Relaxed structures: F-43m GaAs(110) on Pnma SrSnO3(001)

2 cells of GaAs(110) on 1 of SrSnO3(001), with [001] along [100]; the film is strained by +1.2% and +1.1% in the plane and −0.5% along its normal. The learned potential PET-MAD placed the film on the substrate, for up to three pairs of terminations. DFT then relaxed up to 6 Å on each side of the interface, with the rest of the substrate held and the rest of the film rigid, and the same atoms of each slab alone.

The interface (24 As, 24 Ga, 42 O, 14 Sn and 14 Sr atoms), relaxed in r2SCAN+rVV10:
118
Lattice="5.7189 0 0 0 8.081 0 0 0 57.6" pbc="T T F"
O 1.72 4.113 7.283
O 1.72 8.008 7.284
O 5.391 2.02 7.861
Sr 2.829 2.022 8.001
Sr 2.865 6.062 8.203
Sn 0.104 0.051 8.368
Sn 0.104 3.989 8.368
O 5.427 6.061 8.46
O 4.044 0.218 9.422
O 4.045 3.822 9.422
O 1.123 0.256 10.09
O 1.123 3.783 10.089
O 2.738 6.06 10.735
Sn 2.858 -0.001 11.13
Sn 2.857 4.04 11.13
Sr 5.521 2.021 11.183
Sr 0.133 6.061 11.18
O 2.976 2.02 11.517
O 4.475 4.323 12.388
O 4.475 7.799 12.388
O 1.615 4.323 12.763
O 1.615 7.799 12.763
O 0.071 2.02 13.624
Sn 0 0 14.005
Sr 2.712 2.02 14.034
Sn 0 4.04 14.005
Sr 3.007 6.061 13.976
O 5.648 6.061 14.385
O 4.103 0.282 15.247
O 4.103 3.758 15.247
O 1.244 0.282 15.622
O 1.244 3.758 15.622
O 2.789 6.061 16.483
Sr 5.571 2.02 16.835
Sn 2.859 0 16.864
Sn 2.859 4.04 16.864
Sr 0.148 6.061 16.893
O 2.93 2.02 17.244
O 4.475 4.323 18.106
O 4.475 7.799 18.106
O 1.615 4.323 18.481
O 1.615 7.799 18.481
O 0.071 2.02 19.343
Sn 0 0 19.723
Sn 0 4.04 19.723
Sr 3.007 6.061 19.694
Sr 2.712 2.02 19.752
O 5.648 6.061 20.103
O 4.103 0.282 20.965
O 4.103 3.758 20.965
O 1.266 0.215 21.366
O 1.266 3.826 21.366
O 2.829 6.061 22.287
Sr 5.575 2.021 22.455
Sn 2.899 0.008 22.623
Sn 2.899 4.033 22.623
Sr 0.125 6.061 22.567
O 2.879 2.02 22.936
O 4.669 4.111 23.634
O 4.669 8.011 23.634
O 1.958 4.233 24.481
O 1.958 7.888 24.481
O 0.221 2.021 24.981
O 5.664 6.061 25.208
Sn 0.111 -0.001 25.279
Sn 0.111 4.042 25.278
Sr 3.058 2.02 25.539
Sr 3.165 6.06 25.806
O 4.387 0.101 26.67
O 4.387 3.937 26.669
As 1.093 2.014 28.135
As 1.018 6.054 28.16
Ga 5.344 0.035 28.365
Ga 5.344 3.993 28.365
Ga 2.391 2.013 30.196
As 3.795 4.034 30.234
Ga 2.371 6.053 30.186
As 3.795 8.073 30.234
As 0.96 2.013 32.194
Ga 5.267 4.034 32.201
As 0.963 6.053 32.199
Ga 5.267 8.072 32.201
Ga 2.401 2.012 34.182
As 3.82 4.033 34.182
Ga 2.401 6.053 34.182
As 3.82 8.073 34.182
As 0.96 2.013 36.17
Ga 5.261 4.032 36.17
As 0.96 6.053 36.17
Ga 5.261 8.073 36.17
Ga 2.401 2.012 38.157
As 3.82 4.033 38.157
Ga 2.401 6.053 38.157
As 3.82 8.073 38.157
As 0.96 2.013 40.145
Ga 5.261 4.032 40.145
As 0.96 6.053 40.145
Ga 5.261 8.073 40.145
Ga 2.401 2.012 42.132
As 3.82 4.033 42.132
Ga 2.401 6.053 42.132
As 3.82 8.073 42.132
As 0.96 2.013 44.12
Ga 5.261 4.032 44.12
As 0.96 6.053 44.12
Ga 5.261 8.073 44.12
Ga 2.415 2.012 46.091
As 3.844 4.033 46.12
Ga 2.415 6.053 46.091
As 3.844 8.073 46.12
As 0.949 2.009 48.081
As 0.949 6.05 48.081
Ga 5.248 4.03 48.172
Ga 5.248 8.07 48.172
Ga 2.805 2.006 49.64
Ga 2.805 6.046 49.64
As 3.993 4.025 50.303
As 3.993 8.066 50.303

The strained slab of F-43m GaAs(110) alone (24 As and 24 Ga atoms), relaxed in r2SCAN+rVV10:
48
Lattice="5.7189 0 0 0 8.081 0 0 0 35.84" pbc="T T F"
As 1.154 2.011 6.771
As 1.155 6.052 6.771
Ga 5.686 4.032 7.43
Ga 5.686 8.072 7.431
Ga 2.412 2.015 8.897
Ga 2.412 6.056 8.897
As 3.83 4.035 8.986
As 3.831 8.075 8.987
As 1.005 2.012 10.949
As 1.005 6.053 10.949
Ga 5.295 4.033 10.975
Ga 5.295 8.073 10.976
Ga 2.423 2.008 12.948
As 3.841 4.029 12.948
Ga 2.423 6.048 12.948
As 3.841 8.069 12.948
As 0.982 2.008 14.936
Ga 5.283 4.028 14.936
As 0.982 6.049 14.936
Ga 5.283 8.068 14.936
Ga 2.423 2.008 16.924
As 3.841 4.029 16.923
Ga 2.423 6.048 16.924
As 3.841 8.069 16.923
As 0.982 2.008 18.911
Ga 5.283 4.028 18.911
As 0.982 6.049 18.911
Ga 5.283 8.068 18.911
Ga 2.423 2.008 20.898
As 3.841 4.029 20.898
Ga 2.423 6.048 20.898
As 3.841 8.069 20.898
As 0.982 2.008 22.886
Ga 5.283 4.028 22.886
As 0.982 6.049 22.886
Ga 5.283 8.068 22.886
Ga 2.437 2.008 24.858
As 3.866 4.028 24.886
Ga 2.437 6.048 24.858
As 3.866 8.069 24.886
As 0.971 2.005 26.847
As 0.971 6.045 26.847
Ga 5.27 4.025 26.938
Ga 5.27 8.066 26.938
Ga 2.827 2.002 28.406
Ga 2.827 6.042 28.406
As 4.015 4.021 29.069
As 4.015 8.061 29.069

The interface (24 As, 24 Ga, 42 O, 14 Sn and 14 Sr atoms), relaxed in r2SCAN+rVV10:
118
Lattice="5.7189 0 0 0 8.081 0 0 0 57.6" pbc="T T F"
O 3.877 4.15 7.203
O 1.741 7.946 7.305
O 0.167 2.074 7.969
Sr 2.769 2.086 8.101
Sr 2.857 6.077 8.296
Sn 0.165 0.056 8.433
Sn 5.439 4.011 8.393
O 5.6 6.061 8.639
O 4.072 0.272 9.414
O 1.373 3.887 9.703
O 4.222 3.526 9.878
O 1.148 0.187 10.175
O 2.856 6.059 10.824
Sn 2.881 0.006 11.207
Sr 5.653 2.052 11.241
Sn 2.849 4.03 11.221
Sr 0.142 6.07 11.249
O 2.812 2.007 11.632
O 4.475 4.323 12.467
O 4.475 7.799 12.467
O 1.615 4.323 12.842
O 1.615 7.799 12.842
O 0.071 2.02 13.704
Sn 0 0 14.084
Sr 2.712 2.02 14.113
Sn 0 4.04 14.084
Sr 3.007 6.061 14.055
O 5.648 6.061 14.464
O 4.103 0.282 15.326
O 4.103 3.758 15.326
O 1.244 0.282 15.701
O 1.244 3.758 15.701
O 2.789 6.061 16.563
Sn 2.859 0 16.943
Sr 5.571 2.02 16.914
Sn 2.859 4.04 16.943
Sr 0.148 6.061 16.972
O 2.93 2.02 17.324
O 4.475 4.323 18.185
O 4.475 7.799 18.185
O 1.615 4.323 18.56
O 1.615 7.799 18.56
O 0.071 2.02 19.422
Sn 0 0 19.802
Sr 2.712 2.02 19.831
Sn 0 4.04 19.802
Sr 3.007 6.061 19.773
O 5.648 6.061 20.183
O 4.103 0.282 21.044
O 4.103 3.758 21.044
O 1.248 0.223 21.435
O 1.248 3.818 21.434
O 2.818 6.061 22.399
Sr 5.61 2.021 22.62
Sn 2.887 0.015 22.664
Sn 2.887 4.026 22.663
Sr 0.149 6.063 22.719
O 2.897 2.021 22.931
O 4.574 4.162 23.822
O 4.574 7.964 23.823
O 1.781 4.18 24.421
O 1.781 7.939 24.421
O 0.107 2.022 25.165
Sr 3.033 2.017 25.425
O 0.004 6.062 25.41
Sr 3.143 6.058 25.44
Sn 0.055 0.003 25.51
Sn 0.054 4.042 25.508
O 4.147 0.072 26.664
O 4.148 3.954 26.663
As 1.867 1.981 28.245
As 1.929 6.022 28.247
Ga 3.352 3.991 28.396
Ga 3.352 8.069 28.397
Ga 0.582 1.983 30.297
As 4.904 4.003 30.284
Ga 0.596 6.024 30.271
As 4.904 8.044 30.284
As 2.045 1.984 32.268
Ga 3.455 4.008 32.262
As 2.036 6.025 32.265
Ga 3.455 8.041 32.262
Ga 0.597 1.984 34.248
As 4.898 4.005 34.248
Ga 0.597 6.024 34.248
As 4.898 8.045 34.248
As 2.039 1.984 36.236
Ga 3.457 4.004 36.236
As 2.039 6.025 36.236
Ga 3.457 8.044 36.236
Ga 0.597 1.984 38.224
As 4.898 4.005 38.223
Ga 0.597 6.024 38.224
As 4.898 8.045 38.223
As 2.039 1.984 40.211
Ga 3.457 4.004 40.211
As 2.039 6.025 40.211
Ga 3.457 8.044 40.211
Ga 0.597 1.984 42.199
As 4.898 4.005 42.198
Ga 0.597 6.024 42.199
As 4.898 8.045 42.198
As 2.039 1.984 44.186
Ga 3.457 4.004 44.186
As 2.039 6.025 44.186
Ga 3.457 8.044 44.186
Ga 0.584 1.984 46.157
As 4.874 4.004 46.186
Ga 0.584 6.024 46.157
As 4.874 8.045 46.186
As 2.05 1.981 48.147
As 2.05 6.021 48.147
Ga 3.47 4.001 48.238
Ga 3.47 8.042 48.238
Ga 0.193 1.978 49.706
Ga 0.193 6.018 49.706
As 4.725 3.997 50.369
As 4.725 8.037 50.369
